Relaxed surfaces of Ti3TaN4 (Pm-3m)

Miller indices refer to the conventional cell with roughly a = 4.3 Å. A slab's termination, or an adsorbate's site, needn't be the most stable one. Unless it was free, the lattice is the bulk crystal's, which may come from another functional.

A (100) slab with N2TaTi beyond the crystal's formula (N14Ta4Ti10), relaxed in r2SCAN:
28
Lattice="4.2803 0 0 0 4.2803 0 0 0 27.7408" pbc="T T F"
N 2.14 0 7.342
N 0 2.14 7.342
Ta 0 0 7.58
Ti 2.14 2.14 7.596
N 0 0 9.61
Ti 2.14 0 9.565
Ti 0 2.14 9.565
N 2.14 2.14 9.59
N 2.14 0 11.724
N 0 2.14 11.724
Ti 2.14 2.14 11.709
Ta 0 0 11.758
N 0 0 13.87
Ti 2.14 0 13.87
Ti 0 2.14 13.87
N 2.14 2.14 13.87
Ta 0 0 15.983
N 2.14 0 16.016
N 0 2.14 16.016
Ti 2.14 2.14 16.032
N 0 0 18.13
Ti 2.14 0 18.176
Ti 0 2.14 18.176
N 2.14 2.14 18.151
Ti 2.14 2.14 20.145
Ta 0 0 20.161
N 2.14 0 20.399
N 0 2.14 20.399

A (100) slab with N2Ti2 beyond the crystal's formula (N14Ta3Ti11), relaxed in r2SCAN:
28
Lattice="4.2803 0 0 0 4.2803 0 0 0 27.7408" pbc="T T F"
N 0 0 7.348
N 2.14 2.14 7.421
Ti 2.14 0 7.562
Ti 0 2.14 7.562
Ta 0 0 9.538
N 2.14 0 9.595
N 0 2.14 9.595
Ti 2.14 2.14 9.606
N 0 0 11.715
Ti 2.14 0 11.734
Ti 0 2.14 11.734
N 2.14 2.14 11.742
Ta 0 0 13.87
N 2.14 0 13.87
N 0 2.14 13.87
Ti 2.14 2.14 13.87
N 0 0 16.025
Ti 2.14 0 16.006
Ti 0 2.14 16.006
N 2.14 2.14 15.999
N 2.14 0 18.146
N 0 2.14 18.146
Ti 2.14 2.14 18.135
Ta 0 0 18.203
Ti 2.14 0 20.179
Ti 0 2.14 20.179
N 2.14 2.14 20.32
N 0 0 20.393

A (100) slab with N4Ta2 beyond the crystal's formula (N20Ta6Ti12), relaxed in r2SCAN:
38
Lattice="4.2803 0 0 0 8.5606 0 0 0 23.4606" pbc="T T F"
N 2.14 0.114 7.435
N 0 2.14 7.405
N 2.14 4.167 7.435
N 0 6.42 7.429
Ti 2.14 2.14 7.594
Ta 0 4.447 7.572
Ta 0 8.394 7.572
Ti 0 2.14 9.54
N 2.14 2.14 9.55
Ti 2.14 4.422 9.537
Ti 0 6.42 9.525
Ti 2.14 8.419 9.537
N 0 4.283 9.593
N 0 8.557 9.593
N 2.14 6.42 9.725
Ti 2.14 2.14 11.62
Ta 0 0 11.73
N 2.14 0 11.73
N 0 2.14 11.711
Ta 0 4.28 11.73
N 2.14 4.28 11.73
N 0 6.42 11.75
Ti 2.14 6.42 11.84
N 2.14 2.14 13.736
N 0 0.003 13.868
Ti 2.14 0.142 13.924
Ti 0 2.14 13.935
Ti 2.14 4.138 13.924
N 0 4.277 13.868
Ti 0 6.42 13.92
N 2.14 6.42 13.911
Ta 0 0.167 15.888
Ta 0 4.113 15.888
Ti 2.14 6.42 15.867
N 0 2.14 16.031
N 2.14 4.394 16.026
N 2.14 8.447 16.026
N 0 6.42 16.056
